Relaxed point defects in YCuO2 (R-3m)

Each is one defect in a periodic cell, named by the atoms that it adds and removes. Nearby atoms may have rearranged, and its site needn't be the most stable one. Unless it was free, the lattice is the bulk crystal's, which may come from another functional.

One O vacancy (Cu16O31Y16, charge +2), loosely relaxed in r2SCAN:
63
Lattice="7.0656 -4.0793 -5.6668 0 8.1586 -5.6668 7.0656 4.0793 5.6668" pbc="T T T"
Cu 8.724 3.035 -8.464
Cu 6.991 6.038 -8.465
Cu 5.386 3.108 -8.433
O 7.075 -0.085 -6.707
O 3.462 6.171 -6.708
O 10.694 6.174 -6.737
O 5.369 3.098 -6.596
O 8.733 3.075 -6.63
O 7.028 6.025 -6.632
Y 8.973 5.183 -5.931
Y 7.051 1.855 -5.796
Y 5.13 5.177 -5.798
Y 14.123 8.154 -5.667
Y 8.842 -1.06 -5.597
Y 3.53 2.035 -5.604
Y 10.576 2.027 -5.633
Y 12.391 5.1 -5.63
Y 7.045 8.145 -5.635
Y 3.503 8.189 -5.596
Y 10.611 8.177 -5.63
O 5.317 0.982 -4.667
O 3.507 4.112 -4.668
O 10.527 4.131 -4.667
O 8.839 7.051 -4.664
O 7.027 -2.051 -4.612
O 8.777 1.027 -4.624
O 1.737 7.113 -4.611
O 5.279 7.086 -4.625
O 12.363 7.138 -4.582
Cu 5.276 0.9 -2.852
Cu 3.416 4.12 -2.853
Cu 10.472 4.146 -2.861
Cu 8.824 6.997 -2.858
Cu 3.533 -1.966 -2.846
Cu 1.78 1.024 -2.812
Cu 8.819 1.008 -2.806
Cu 0.064 4.052 -2.845
Cu 5.285 7.132 -2.807
Cu 8.149 4.707 -2.52
O 7.095 4.096 -1.123
O 10.571 4.092 -1.051
O 5.284 0.941 -1.039
O 1.762 1.017 -0.993
O 8.818 0.987 -0.989
O 12.345 0.989 -1.036
O 3.455 4.106 -1.04
O 5.262 7.144 -0.99
O 8.829 7.109 -1.049
O 7.03 10.199 -1.038
Y 5.303 3.064 -0.174
Y 8.8 3.04 0.037
Y 12.338 3.016 -0.017
Y 7.03 6.102 0.038
Y 8.778 9.179 -0.016
O 7.004 2.042 0.99
O 10.592 2.048 1.02
O 3.596 2.077 0.987
O 5.269 5.044 0.992
O 8.826 5.097 1.037
O 7.071 8.149 1.021
Cu 3.676 2.124 2.788
Cu 6.974 2.059 2.809
Cu 5.266 5.009 2.811

One O vacancy (Cu16O31Y16, charge +1, atomic moments summing to 0.6 μB), loosely relaxed in r2SCAN:
63
Lattice="7.0656 -4.0793 -5.6668 0 8.1586 -5.6668 7.0656 4.0793 5.6668" pbc="T T T"
Y 7.06 4.076 -11.312
Cu 8.745 3.048 -8.467
Cu 7.011 6.05 -8.468
Cu 5.402 3.119 -8.423
O 7.083 -0.016 -6.696
O 3.526 6.143 -6.696
O 10.652 6.15 -6.7
O 5.379 3.106 -6.587
O 8.757 3.075 -6.636
O 7.042 6.046 -6.637
Y 8.927 5.155 -5.779
Y 7.075 1.921 -5.698
Y 5.201 5.167 -5.7
Y 8.844 -1.043 -5.619
Y 3.525 2.034 -5.638
Y 10.596 2.034 -5.644
Y 12.387 5.105 -5.627
Y 3.518 8.182 -5.62
Y 7.06 8.159 -5.644
Y 10.613 8.175 -5.627
O 5.302 0.983 -4.665
O 3.503 4.1 -4.665
O 10.587 4.099 -4.664
O 8.843 7.119 -4.664
O 7.037 -2.035 -4.62
O 8.825 1.011 -4.625
O 1.757 7.114 -4.619
O 5.289 7.137 -4.626
O 12.37 7.143 -4.574
Cu 5.279 0.931 -2.851
Cu 3.445 4.105 -2.851
Cu 10.333 4.148 -2.857
Cu 7.665 4.428 -2.882
Cu 8.758 6.877 -2.856
Cu 3.572 -1.976 -2.843
Cu 1.768 1.021 -2.812
Cu 8.833 1.04 -2.81
Cu 0.075 4.083 -2.843
Cu 5.32 7.131 -2.811
O 7.087 4.092 -1.105
O 1.761 1.017 -0.993
O 5.289 0.971 -1.039
O 8.832 1.004 -0.997
O 12.362 0.991 -1.033
O 3.484 4.095 -1.039
O 10.565 4.095 -1.043
O 5.285 7.148 -0.998
O 8.83 7.104 -1.043
O 7.04 10.21 -1.033
Y 5.311 3.068 -0.12
Y 12.345 3.032 -0.042
Y 8.808 3.064 -0.003
Y 7.056 6.096 -0.005
Y 8.798 9.175 -0.039
O 7.03 2.048 0.999
O 3.573 2.063 1.009
O 10.602 2.06 1.016
O 5.289 5.064 0.999
O 8.832 5.1 1.038
O 7.085 8.151 1.016
Cu 3.615 2.088 2.819
Cu 6.999 2.078 2.816
Cu 5.3 5.021 2.816

One Y vacancy (Cu16O32Y15, charge -3), loosely relaxed in r2SCAN:
63
Lattice="7.0656 -4.0793 -5.6668 0 8.1586 -5.6668 7.0656 4.0793 5.6668" pbc="T T T"
O 7.065 0.029 -6.703
O 3.559 6.101 -6.704
O 10.575 6.102 -6.703
O 5.323 3.072 -6.63
O 8.809 3.075 -6.626
O 7.067 6.089 -6.632
Y 5.341 -1.09 -5.669
Y 1.725 5.171 -5.668
Y 3.455 8.154 -5.669
Y 7.068 8.155 -5.67
Y 10.679 8.155 -5.668
Y 7.067 2.013 -5.631
Y 5.281 5.112 -5.632
Y 8.854 5.114 -5.629
O 5.281 1.029 -4.646
O 8.854 1.03 -4.646
O 3.535 4.055 -4.649
O 7.066 4.078 -4.634
O 10.602 4.055 -4.649
O 5.321 7.15 -4.647
O 8.815 7.153 -4.645
O 7.069 -1.717 -4.528
O 2.051 6.977 -4.522
O 12.088 6.977 -4.527
Cu 1.909 1.1 -2.907
Cu 12.226 1.1 -2.91
Cu 7.067 10.034 -2.915
Cu 7.07 -1.88 -2.762
Cu 5.292 1.006 -2.835
Cu 8.842 1.005 -2.835
Cu 3.519 4.077 -2.839
Cu 7.067 4.077 -2.835
Cu 10.617 4.077 -2.839
Cu 1.907 7.061 -2.757
Cu 12.228 7.058 -2.761
Cu 5.294 7.153 -2.835
Cu 8.84 7.155 -2.834
O 2.049 1.181 -1.141
O 12.082 1.181 -1.145
O 7.066 9.874 -1.149
O 5.319 1.007 -1.024
O 8.814 1.008 -1.023
O 3.532 4.101 -1.028
O 7.068 4.078 -1.036
O 10.6 4.1 -1.028
O 5.28 7.128 -1.024
O 8.852 7.128 -1.023
Y 1.729 2.993 -0.004
Y 5.277 3.049 -0.04
Y 8.857 3.049 -0.039
Y 3.535 6.115 -0.003
Y 7.067 6.142 -0.039
Y 10.599 6.115 -0.003
Y 5.343 9.248 -0.002
O 3.558 2.051 1.03
O 7.067 2.067 0.955
O 10.576 2.052 1.031
O 5.326 5.084 0.96
O 8.811 5.086 0.962
O 7.068 8.127 1.031
Cu 3.534 2.037 2.83
Cu 10.599 2.037 2.83
Cu 7.067 8.156 2.831

One Y vacancy (Cu16O32Y15, charge -2, atomic moments summing to 1 μB), loosely relaxed in r2SCAN:
63
Lattice="7.0656 -4.0793 -5.6668 0 8.1586 -5.6668 7.0656 4.0793 5.6668" pbc="T T T"
O 7.065 0.031 -6.702
O 3.559 6.104 -6.702
O 10.576 6.106 -6.702
O 5.323 3.068 -6.644
O 8.809 3.069 -6.639
O 7.067 6.093 -6.64
Y 3.536 2.044 -5.67
Y 1.734 5.161 -5.664
Y 7.065 2.019 -5.627
Y 5.278 5.103 -5.629
Y 8.856 5.106 -5.626
O 5.323 7.148 -4.65
O 5.281 1.027 -4.644
O 8.855 1.028 -4.649
O 3.534 4.056 -4.642
O 7.066 4.08 -4.633
O 10.602 4.054 -4.641
O 8.814 7.15 -4.647
O 7.069 -1.724 -4.525
O 2.047 6.977 -4.521
O 12.089 6.976 -4.528
Cu 1.896 1.091 -2.906
Cu 12.234 1.092 -2.907
Cu 7.067 10.038 -2.898
Cu 3.534 -2.04 -2.834
Cu 7.069 -1.883 -2.768
Cu 5.294 1.004 -2.836
Cu 8.841 1.004 -2.839
Cu 0.002 4.079 -2.834
Cu 3.52 4.08 -2.833
Cu 7.067 4.079 -2.835
Cu 10.615 4.076 -2.832
Cu 1.899 7.066 -2.765
Cu 12.24 7.066 -2.771
Cu 5.295 7.152 -2.84
Cu 8.838 7.154 -2.838
O 12.087 1.18 -1.15
O 2.047 1.18 -1.149
O 7.066 9.88 -1.141
O 5.319 1.006 -1.027
O 8.814 1.007 -1.03
O 3.532 4.103 -1.024
O 7.069 4.079 -1.036
O 10.599 4.102 -1.023
O 5.281 7.128 -1.031
O 8.852 7.13 -1.029
Y 3.458 -0.001 -0.003
Y 7.069 0.003 -0.004
Y 10.674 0.003 -0.001
Y 1.731 2.993 -0.007
Y 5.282 3.047 -0.043
Y 8.853 3.044 -0.042
Y 12.403 2.991 -0.003
Y 3.536 6.123 -0.003
Y 7.066 6.144 -0.045
Y 5.335 9.235 0.002
O 3.559 2.052 1.032
O 7.067 2.064 0.974
O 10.576 2.055 1.034
O 5.325 5.086 0.966
O 8.813 5.088 0.966
O 7.07 8.128 1.035
Cu 3.534 2.039 2.832

One Cu vacancy (Cu15O32Y16, charge -1), loosely relaxed in r2SCAN:
63
Lattice="7.0656 -4.0793 -5.6668 0 8.1586 -5.6668 7.0656 4.0793 5.6668" pbc="T T T"
O 7.064 0.001 -6.686
O 5.277 3.046 -6.698
O 8.858 3.044 -6.699
O 3.532 6.119 -6.686
O 7.066 6.148 -6.695
O 10.603 6.122 -6.687
Y 3.535 2.04 -5.668
Y 7.068 2.093 -5.624
Y 5.342 5.073 -5.624
Y 8.797 5.075 -5.627
O 7.074 4.086 -4.723
O 7.066 -2.041 -4.647
O 5.296 1.017 -4.642
O 8.839 1.014 -4.646
O 3.527 4.077 -4.643
O 10.612 4.077 -4.644
O 1.765 7.14 -4.649
O 5.299 7.148 -4.646
O 8.836 7.149 -4.644
O 12.368 7.141 -4.65
Cu 3.532 -2.039 -2.832
Cu 7.066 -2.009 -2.836
Cu 1.792 1.034 -2.833
Cu 5.268 0.964 -2.834
Cu 8.864 0.963 -2.837
Cu 12.339 1.035 -2.827
Cu 0 4.079 -2.833
Cu 3.466 4.08 -2.834
Cu 10.665 4.081 -2.835
Cu 1.793 7.124 -2.839
Cu 12.34 7.124 -2.839
Cu 5.267 7.196 -2.837
Cu 8.865 7.195 -2.834
Cu 7.066 10.169 -2.83
O 1.763 1.018 -1.021
O 5.297 1.011 -1.025
O 8.833 1.012 -1.028
O 12.368 1.019 -1.017
O 3.521 4.083 -1.025
O 7.062 4.074 -0.952
O 10.603 4.084 -1.026
O 5.292 7.145 -1.028
O 8.836 7.14 -1.026
O 7.066 10.203 -1.021
Y 0.001 0.001 -0.001
Y 3.535 0.003 -0.001
Y 7.068 0.003 -0.001
Y 10.596 0.005 -0.001
Y 1.769 3.06 -0.001
Y 5.342 3.088 -0.043
Y 8.786 3.083 -0.047
Y 12.36 3.063 0
Y 3.536 6.12 -0.001
Y 7.06 6.064 -0.047
Y 5.303 9.174 -0.001
Y 8.831 9.173 -0.001
O 3.536 2.041 1.02
O 7.067 2.012 1.03
O 10.595 2.043 1.022
O 5.274 5.115 1.032
O 8.856 5.113 1.025
O 7.067 8.153 1.021
Cu 3.535 2.041 2.833

One interstitial O atom (Cu16O33Y16, charge -1, atomic moments summing to 1 μB), loosely relaxed in r2SCAN:
65
Lattice="7.0656 -4.0793 -5.6668 0 8.1586 -5.6668 7.0656 4.0793 5.6668" pbc="T T T"
Cu 8.822 3.11 -8.492
Cu 7.112 6.096 -8.518
O 7.023 0.028 -6.71
O 5.296 3.058 -6.703
O 8.805 3.092 -6.681
O 3.515 6.084 -6.702
O 7.081 6.084 -6.705
O 10.517 6.114 -6.655
Y 5.297 -1.02 -5.658
Y 3.539 2.045 -5.66
Y 7.059 2.045 -5.662
Y 5.299 5.099 -5.686
Y 1.77 5.101 -5.596
Y 8.825 5.101 -5.597
O 7.093 -2.022 -4.663
O 8.843 1.011 -4.715
O 10.636 4.079 -4.67
O 12.365 7.116 -4.664
O 5.302 7.154 -4.721
O 5.301 1.041 -4.611
O 3.571 4.073 -4.607
O 7.03 4.071 -4.608
O 1.793 7.168 -4.635
O 8.808 7.167 -4.636
Cu 8.872 0.986 -2.908
Cu 10.668 4.085 -2.858
Cu 14.056 4.084 -2.857
Cu 5.299 7.142 -2.913
Cu 12.361 7.116 -2.851
Cu 10.571 -1.984 -2.843
Cu 5.299 1.117 -2.793
Cu 3.634 4.043 -2.789
Cu 6.963 4.041 -2.789
Cu 8.839 7.189 -2.826
Cu 10.546 10.175 -2.849
O 1.718 0.99 -1.1
O 8.882 0.99 -1.103
O 5.301 7.172 -1.107
O 5.301 1.099 -0.975
O 6.996 4.05 -0.974
O 3.607 4.052 -0.974
O 10.64 4.108 -1.044
O 8.86 7.173 -1.013
O 7.146 10.196 -0.987
O 12.366 1.044 -0.949
Y 3.519 0.014 -0.084
Y 7.082 0.015 -0.083
Y 1.764 3.056 -0.11
Y 8.836 3.054 -0.108
Y 3.556 6.124 -0.051
Y 7.048 6.124 -0.051
Y 5.299 9.199 -0.097
Y 10.6 0 -0.005
Y 5.299 3.045 0.356
O 3.338 1.954 0.983
O 7.262 1.958 0.987
O 10.573 2.055 1.007
O 8.827 5.089 0.955
O 5.305 5.256 1.007
O 7.029 8.159 0.998
O 5.295 2.872 2.602
Cu 7.088 2.1 2.828
Cu 8.786 5.063 2.763
Cu 5.304 5.048 2.862
Y 7.064 4.079 5.666

One interstitial Y atom (Cu16O32Y17, charge +3), loosely relaxed in r2SCAN:
65
Lattice="7.0656 -4.0793 -5.6668 0 8.1586 -5.6668 7.0656 4.0793 5.6668" pbc="T T T"
Y 7.085 4.093 -11.291
Cu 9.844 5.678 -8.565
Cu 8.88 3.219 -8.506
Cu 7.23 6.083 -8.504
O 10.79 6.232 -6.947
O 7.082 -0.034 -6.697
O 5.299 3.059 -6.706
O 8.871 3.063 -6.7
O 3.51 6.152 -6.696
O 7.089 6.155 -6.697
Y 7.067 2.039 -5.687
Y 5.3 5.1 -5.692
Y 8.823 5.093 -5.687
Y 8.842 -1 -5.621
Y 10.586 2.017 -5.624
Y 12.367 5.075 -5.625
Y 3.554 8.161 -5.621
Y 7.038 8.162 -5.622
Y 10.578 8.174 -5.623
O 5.294 0.984 -4.701
O 3.502 4.093 -4.701
O 7.097 4.099 -4.694
O 10.596 4.105 -4.65
O 12.365 7.139 -4.662
O 7.041 -2.049 -4.646
O 8.816 1.028 -4.605
O 1.744 7.122 -4.648
O 5.297 7.119 -4.607
O 8.853 7.125 -4.65
Cu 5.294 0.966 -2.892
Cu 12.36 1.89 -2.903
Cu 3.483 4.106 -2.892
Cu 7.113 4.111 -2.885
Cu 7.82 9.76 -2.901
Cu 1.814 1.045 -2.79
Cu 8.781 1.047 -2.787
Cu 10.71 3.958 -2.842
Cu 14.016 3.962 -2.837
Cu 5.296 7.08 -2.789
Cu 12.365 7.139 -2.848
Cu 8.782 7.298 -2.841
Cu 10.434 10.16 -2.836
O 12.364 0.808 -1.281
O 6.873 10.31 -1.285
O 5.293 0.943 -1.077
O 3.463 4.113 -1.078
O 7.124 4.114 -1.071
O 1.81 1.046 -0.965
O 8.783 1.043 -0.963
O 10.572 4.041 -1.036
O 5.294 7.086 -0.965
O 8.786 7.137 -1.036
Y 5.294 3.058 -0.418
Y 8.816 3.075 0.045
Y 12.362 3.067 -0.025
Y 7.071 6.098 0.044
Y 10.593 6.116 -0.028
Y 8.84 9.17 -0.022
O 10.62 2.032 1.022
O 7.069 8.184 1.021
O 8.844 5.107 1.058
O 3.735 2.157 1.158
O 6.859 2.156 1.156
O 5.295 4.866 1.156
Y 5.297 3.059 2.812

One interstitial Y atom (Cu16O32Y17, charge +2, atomic moments summing to 0.7 μB), loosely relaxed in r2SCAN:
65
Lattice="7.0656 -4.0793 -5.6668 0 8.1586 -5.6668 7.0656 4.0793 5.6668" pbc="T T T"
Y 7.084 4.091 -11.296
Cu 9.777 5.669 -8.579
Cu 5.301 3.072 -8.497
Cu 8.858 3.246 -8.531
Cu 7.233 6.054 -8.509
O 10.839 6.254 -6.973
O 7.104 -0.033 -6.701
O 8.856 3.004 -6.71
O 5.296 3.056 -6.688
O 3.558 6.174 -6.684
O 7.03 6.174 -6.689
Y 8.819 5.091 -5.806
Y 7.068 2.035 -5.676
Y 5.3 5.104 -5.665
Y 8.844 -1.013 -5.559
Y 10.578 2.018 -5.624
Y 12.366 5.091 -5.622
Y 3.546 8.161 -5.566
Y 7.043 8.156 -5.582
Y 10.582 8.169 -5.63
O 6.994 -2.051 -4.667
O 5.293 0.978 -4.688
O 3.478 4.094 -4.704
O 7.121 4.101 -4.702
O 10.575 4.119 -4.671
O 1.715 7.069 -4.687
O 8.875 7.074 -4.69
O 8.814 1.031 -4.58
O 5.297 7.118 -4.574
O 12.367 7.149 -4.645
Cu 5.293 0.95 -2.874
Cu 12.365 1.913 -2.914
Cu 10.681 3.971 -2.856
Cu 3.455 4.105 -2.89
Cu 7.142 4.11 -2.889
Cu 8.801 7.314 -2.869
Cu 7.89 9.75 -2.916
Cu 8.771 1.049 -2.762
Cu 1.828 1.051 -2.762
Cu 14.047 3.971 -2.847
Cu 5.297 7.081 -2.762
Cu 10.439 10.144 -2.836
O 12.363 0.832 -1.291
O 6.838 10.326 -1.31
O 5.291 0.934 -1.055
O 3.446 4.106 -1.071
O 7.142 4.109 -1.07
O 10.551 4.045 -1.043
O 8.795 7.088 -1.05
O 1.827 1.056 -0.936
O 8.771 1.051 -0.938
O 5.294 7.091 -0.944
Y 5.294 3.061 -0.423
Y 8.842 9.168 -0.12
Y 12.361 3.07 -0.048
Y 7.076 6.098 0.044
Y 10.59 6.111 -0.015
Y 8.814 3.068 0.095
O 10.656 2.03 1.006
O 7.086 8.194 1.004
O 5.298 4.894 1.14
O 8.843 5.109 1.085
O 3.783 2.188 1.176
O 6.825 2.18 1.171
Y 5.299 3.048 2.807

O in place of one Y atom (Cu16O33Y15, charge -3), loosely relaxed in r2SCAN:
64
Lattice="7.0656 -4.0793 -5.6668 0 8.1586 -5.6668 7.0656 4.0793 5.6668" pbc="T T T"
Cu 10.592 6.122 -8.488
O 7.05 0.05 -6.684
O 3.525 6.109 -6.692
O 10.582 6.113 -6.687
O 5.306 3.101 -6.585
O 8.805 3.111 -6.572
O 7.058 6.089 -6.639
Y 8.78 -1.069 -5.655
Y 5.331 -1.069 -5.641
Y 7.055 2.045 -5.627
Y 3.521 2.066 -5.624
Y 10.597 2.068 -5.626
Y 5.27 5.141 -5.61
Y 8.842 5.145 -5.594
Y 1.74 5.193 -5.558
Y 12.379 5.194 -5.572
O 5.341 7.194 -4.662
O 8.772 7.199 -4.651
O 5.284 1.048 -4.637
O 8.832 1.045 -4.648
O 3.531 4.087 -4.605
O 7.052 4.107 -4.628
O 10.594 4.092 -4.604
O 7.059 -1.729 -4.527
O 2.22 6.975 -4.424
O 11.907 6.987 -4.439
Cu 7.077 9.84 -3.081
Cu 1.882 1.133 -2.909
Cu 12.222 1.147 -2.906
Cu 7.066 -1.886 -2.765
Cu 5.277 1.041 -2.837
Cu 8.832 1.028 -2.847
Cu 3.512 4.118 -2.8
Cu 7.044 4.107 -2.838
Cu 10.626 4.117 -2.799
Cu 14.111 4.072 -2.813
Cu 5.272 7.196 -2.843
Cu 8.837 7.213 -2.833
Cu 10.558 10.198 -2.825
Cu 1.998 7.083 -2.682
Cu 12.121 7.076 -2.695
O 7.065 9.35 -1.376
O 2.038 1.217 -1.145
O 12.058 1.229 -1.144
O 5.289 1.043 -1.035
O 8.815 1.043 -1.044
O 3.51 4.139 -0.995
O 7.054 4.111 -1.047
O 10.61 4.141 -0.994
O 5.232 7.155 -1.025
O 8.884 7.159 -1.015
O 7.064 10.609 -0.502
Y 7.057 0.015 -0.085
Y 5.259 3.09 -0.052
Y 8.852 3.089 -0.067
Y 7.055 6.185 -0.093
Y 3.453 0.031 -0.015
Y 10.648 0.034 -0.017
O 7.058 2.107 0.87
O 3.557 2.079 1.043
O 10.547 2.082 1.042
O 5.34 5.113 0.967
O 8.776 5.111 0.962
O 7.057 8.113 1.058

O in place of one Y atom (Cu16O33Y15, charge -2, atomic moments summing to 1 μB), loosely relaxed in r2SCAN:
64
Lattice="7.0656 -4.0793 -5.6668 0 8.1586 -5.6668 7.0656 4.0793 5.6668" pbc="T T T"
O 7.05 0.053 -6.688
O 3.523 6.11 -6.696
O 10.584 6.113 -6.693
O 5.307 3.1 -6.592
O 8.803 3.11 -6.585
O 7.057 6.094 -6.644
Y 8.78 -1.057 -5.652
Y 5.332 -1.062 -5.643
Y 7.057 2.039 -5.613
Y 3.518 2.064 -5.619
Y 10.594 2.066 -5.621
Y 5.267 5.147 -5.607
Y 8.845 5.149 -5.596
Y 1.74 5.185 -5.573
Y 12.374 5.188 -5.582
O 5.334 7.193 -4.653
O 8.778 7.199 -4.651
O 5.28 1.048 -4.636
O 8.835 1.048 -4.64
O 3.528 4.089 -4.604
O 7.053 4.11 -4.635
O 10.594 4.09 -4.604
O 7.06 -1.735 -4.523
O 2.202 6.983 -4.421
O 11.915 6.987 -4.428
Cu 7.069 9.848 -3.077
Cu 1.878 1.128 -2.897
Cu 12.231 1.137 -2.9
Cu 10.601 -2.033 -2.827
Cu 7.063 -1.896 -2.769
Cu 5.276 1.041 -2.837
Cu 8.835 1.033 -2.84
Cu 3.504 4.115 -2.801
Cu 7.048 4.112 -2.844
Cu 10.628 4.113 -2.801
Cu 14.113 4.071 -2.816
Cu 5.274 7.195 -2.837
Cu 8.836 7.208 -2.835
Cu 1.99 7.09 -2.69
Cu 12.122 7.082 -2.696
O 7.062 9.361 -1.373
O 2.034 1.217 -1.141
O 12.075 1.219 -1.145
O 7.055 4.113 -1.054
O 5.288 1.04 -1.037
O 8.819 1.039 -1.039
O 3.51 4.141 -0.998
O 10.61 4.142 -0.998
O 5.232 7.152 -1.021
O 8.884 7.156 -1.02
O 7.06 10.612 -0.492
Y 7.054 0.019 -0.072
Y 5.266 3.089 -0.059
Y 8.846 3.091 -0.067
Y 7.06 6.176 -0.094
Y 3.464 0.029 -0.022
Y 10.646 0.031 -0.023
O 7.057 2.108 0.874
O 3.557 2.078 1.037
O 10.55 2.078 1.035
O 5.337 5.114 0.976
O 8.78 5.111 0.977
O 7.054 8.11 1.055
Cu 10.56 2.043 2.837

O in place of one Y atom (Cu16O33Y15, charge -4, atomic moments summing to 0.9 μB), loosely relaxed in r2SCAN:
64
Lattice="7.0656 -4.0793 -5.6668 0 8.1586 -5.6668 7.0656 4.0793 5.6668" pbc="T T T"
O 7.041 0.069 -6.668
O 3.479 6.117 -6.719
O 10.587 6.133 -6.723
O 5.303 3.05 -6.623
O 8.824 3.087 -6.569
O 7.081 6.213 -6.543
Y 5.27 5.148 -5.716
Y 5.33 -1.038 -5.588
Y 8.785 -1.036 -5.639
Y 3.52 2.092 -5.588
Y 7.057 2.056 -5.589
Y 1.718 5.223 -5.562
Y 8.857 5.169 -5.61
Y 10.598 2.091 -5.542
Y 7.038 8.203 -5.264
O 7.041 4.126 -4.655
O 5.134 7.054 -4.664
O 8.814 1.061 -4.558
O 3.578 4.121 -4.587
O 10.608 4.139 -4.591
O 8.943 7.12 -4.605
O 5.294 1.081 -4.547
O 12.07 7.007 -4.526
O 2.072 7.055 -4.465
O 7.072 -1.629 -4.448
O 6.864 8.274 -3.051
Cu 1.826 1.111 -2.891
Cu 7.013 4.149 -2.859
Cu 10.564 -2.008 -2.849
Cu 12.299 1.155 -2.847
Cu 14.067 4.109 -2.805
Cu 3.565 4.212 -2.776
Cu 10.665 4.215 -2.782
Cu 12.157 7.021 -2.753
Cu 5.249 7.129 -2.813
Cu 8.852 7.217 -2.757
Cu 7.156 10.173 -2.786
Cu 7.105 -1.712 -2.67
Cu 5.396 1.029 -2.731
Cu 8.707 0.968 -2.742
Cu 1.981 7.09 -2.696
O 2.007 1.246 -1.134
O 12.107 1.249 -1.088
O 7.044 4.151 -1.065
O 3.52 4.178 -0.961
O 10.636 4.17 -0.968
O 5.223 7.144 -0.956
O 7.118 10.149 -0.975
O 5.371 1.028 -0.912
O 8.734 1.004 -0.926
O 8.873 7.203 -0.913
Y 8.832 3.09 -0.088
Y 7.058 6.197 -0.051
Y 3.443 0.027 -0.027
Y 10.656 0.029 0.004
Y 5.292 3.102 -0.022
Y 5.353 9.302 -0.03
O 3.549 2.091 1.023
O 10.54 2.098 1.03
O 7.086 2.316 1.046
O 5.354 5.125 1.023
O 8.78 5.109 0.976
O 7.029 8.165 1.06
Cu 10.485 2.047 2.823

O in place of one Cu atom (Cu15O33Y16, charge -1), loosely relaxed in r2SCAN:
64
Lattice="7.0656 -4.0793 -5.6668 0 8.1586 -5.6668 7.0656 4.0793 5.6668" pbc="T T T"
Cu 7.062 0.1 -8.503
O 7.064 0.047 -6.694
O 5.276 3.029 -6.695
O 8.856 3.027 -6.693
O 3.534 6.164 -6.718
O 7.068 6.192 -6.733
O 10.599 6.168 -6.724
Y 3.527 2.044 -5.656
Y 5.353 5.092 -5.681
Y 8.789 5.096 -5.682
Y 7.064 2.112 -5.564
Y 3.532 8.16 -5.6
Y 10.595 8.164 -5.599
O 7.076 4.134 -4.772
O 7.066 -2.014 -4.685
O 3.523 4.113 -4.692
O 10.616 4.113 -4.691
O 5.279 1.012 -4.636
O 8.853 1.009 -4.642
O 1.734 7.128 -4.644
O 5.311 7.126 -4.622
O 8.824 7.127 -4.615
O 12.396 7.128 -4.647
Cu 3.508 -1.935 -2.869
Cu 7.069 -1.943 -2.874
Cu 3.456 4.141 -2.886
Cu 10.681 4.146 -2.884
Cu 5.236 0.892 -2.827
Cu 8.894 0.887 -2.832
Cu 1.811 0.969 -2.839
Cu 12.321 0.973 -2.833
Cu 1.765 7.078 -2.833
Cu 12.367 7.074 -2.835
Cu 5.298 7.157 -2.813
Cu 8.833 7.157 -2.807
O 7.066 3.013 -1.716
O 3.516 4.114 -1.078
O 10.611 4.116 -1.077
O 7.064 4.358 -1.098
O 7.065 10.235 -1.076
O 5.247 0.921 -1.013
O 8.884 0.919 -1.018
O 1.779 1.013 -1.022
O 12.349 1.015 -1.017
O 5.32 7.144 -1.001
O 8.806 7.141 -0.995
Y 5.337 3.071 -0.191
Y 8.795 3.064 -0.193
Y 5.286 9.211 -0.075
Y 8.844 9.21 -0.071
Y 0 0.018 -0.014
Y 7.07 0.017 0.009
Y 1.771 3.082 -0.043
Y 12.358 3.087 -0.039
Y 3.543 6.123 0.011
Y 7.061 6.177 0.123
O 3.572 2.101 0.971
O 7.066 2.104 0.965
O 10.562 2.103 0.978
O 5.284 5.071 1.022
O 8.845 5.069 1.014
O 7.064 8.235 1.015
Cu 3.558 2.144 2.792
Cu 7.068 2.107 2.777

O in place of one Cu atom (Cu15O33Y16, charge -3), loosely relaxed in r2SCAN:
64
Lattice="7.0656 -4.0793 -5.6668 0 8.1586 -5.6668 7.0656 4.0793 5.6668" pbc="T T T"
Cu 7.056 6.006 -8.607
Cu 8.627 3.077 -8.456
Cu 7.073 0.221 -8.371
Cu 5.51 3.083 -8.449
O 7.063 6.087 -6.796
O 5.375 3.093 -6.641
O 8.761 3.096 -6.648
O 3.517 6.202 -6.593
O 10.611 6.2 -6.59
O 7.067 0.174 -6.535
Y 1.756 5.14 -5.658
Y 5.379 5.113 -5.598
Y 8.75 5.11 -5.601
Y 12.373 5.139 -5.647
Y 3.54 8.214 -5.485
Y 10.588 8.213 -5.484
Y 7.066 2.005 -4.93
O 7.062 -2.051 -4.751
O 5.018 1.027 -4.686
O 9.118 1.032 -4.689
O 3.507 4.072 -4.723
O 10.619 4.071 -4.716
O 5.404 7.228 -4.731
O 8.724 7.221 -4.734
O 7.066 4.176 -4.553
O 1.657 7.166 -4.618
O 12.476 7.173 -4.611
Cu 3.481 3.945 -2.915
Cu 10.64 3.945 -2.908
Cu 5.507 7.328 -2.922
Cu 8.624 7.318 -2.924
Cu 7.059 9.997 -2.939
O 7.068 0.933 -2.846
Cu 4.923 1.05 -2.831
Cu 2.082 1.122 -2.833
Cu 9.211 1.059 -2.833
Cu 12.053 1.114 -2.836
Cu 3.57 -1.854 -2.735
Cu 10.58 -1.858 -2.732
O 3.567 4.056 -1.113
O 10.561 4.061 -1.106
O 5.406 7.237 -1.097
O 8.724 7.233 -1.099
O 7.061 10.185 -1.112
O 1.822 1.055 -1.014
O 12.304 1.052 -1.015
O 5.029 1.159 -0.982
O 9.106 1.161 -0.983
O 7.07 4.15 -0.826
Y 7.069 0.176 -0.68
Y 3.539 6.175 -0.231
Y 10.597 6.176 -0.229
Y 1.788 3.126 -0.019
Y 5.327 3.134 0.034
Y 8.807 3.131 0.042
Y 12.345 3.127 -0.027
Y 7.065 6.128 0.06
O 7.064 1.925 0.905
O 5.216 5.215 1.01
O 8.922 5.22 1.012
O 3.488 2.147 1.129
O 10.653 2.146 1.126
O 7.072 8.25 1.129
Y 7.066 4.121 5.521
